Relaxed crystal structures

HgGeTe (P3m1), relaxed in r2SCAN+rVV10:
{"group": "P3m1", "cell": {"a": 4.114, "c": 5.531}, "sites": [["Hg", "1a", 0, 0, 0], ["Ge", "1b", "1/3", "2/3", 0.316], ["Te", "1c", "2/3", "1/3", 0.5908]]}

HgGeTe (Pnma), relaxed in r2SCAN+rVV10:
{"group": "Pnma", "cell": {"a": 13.564, "b": 4.217, "c": 6.33}, "sites": [["Ge", "4c", 0.0015, 0.25, 0.107], ["Hg", "4c", 0.1275, 0.25, 0.4021], ["Te", "4c", 0.3302, 0.25, 0.1952]]}

BaHgGeTe4 (Ama2), relaxed in r2SCAN+rVV10:
{"group": "Ama2", "cell": {"a": 12.07, "b": 11.915, "c": 7.101}, "sites": [["Ba", "4a", 0, 0, 0], ["Hg", "4b", 0.25, 0.1494, 0.4154], ["Ge", "4b", 0.25, 0.2762, 0.9828], ["Te", "4b", 0.25, 0.0887, 0.7893], ["Te", "4b", 0.25, 0.4293, 0.7295], ["Te", "8c", 0.0784, 0.2652, 0.2055]]}

BaCaTe4 (P4/nbm), relaxed in r2SCAN+rVV10:
{"group": "P4/nbm", "origin": 2, "cell": {"a": 7.005, "c": 8.461}, "sites": [["Ba", "2a", 0.25, 0.25, 0], ["Ca", "2b", 0.25, 0.25, 0.5], ["Te", "8m", 0.1091, 0.8909, 0.2734]]}

ScGeTe3 (P21/m), relaxed in r2SCAN+rVV10:
{"group": "P2_1/m", "cell": {"a": 7.314, "b": 3.952, "c": 10.271, "beta": 92.07}, "sites": [["Sc", "2e", 0.0723, 0.25, 0.3333], ["Ge", "2e", 0.4134, 0.25, 0.7159], ["Te", "2e", 0.0941, 0.25, 0.8391], ["Te", "2e", 0.392, 0.25, 0.1613], ["Te", "2e", 0.7524, 0.25, 0.4933]]}

ScGeTe3 (R-3), relaxed in r2SCAN+rVV10:
{"group": "R-3", "cell": {"a": 7.091, "c": 21.374}, "sites": [["Sc", "6c", 0, 0, 0.3339], ["Ge", "6c", 0, 0, 0.0559], ["Te", "18f", -0.0013, 0.3511, 0.0872]]}

BaHgGeTe4 (Ama2), relaxed in HSEsol:
{"group": "Ama2", "cell": {"a": 12.054, "b": 11.87, "c": 7.005}, "sites": [["Ba", "4a", 0, 0, 0], ["Hg", "4b", 0.25, 0.1424, 0.414], ["Ge", "4b", 0.25, 0.2755, 0.985], ["Te", "4b", 0.25, 0.0882, 0.7933], ["Te", "4b", 0.25, 0.4269, 0.7268], ["Te", "8c", 0.0806, 0.2626, 0.2104]]}
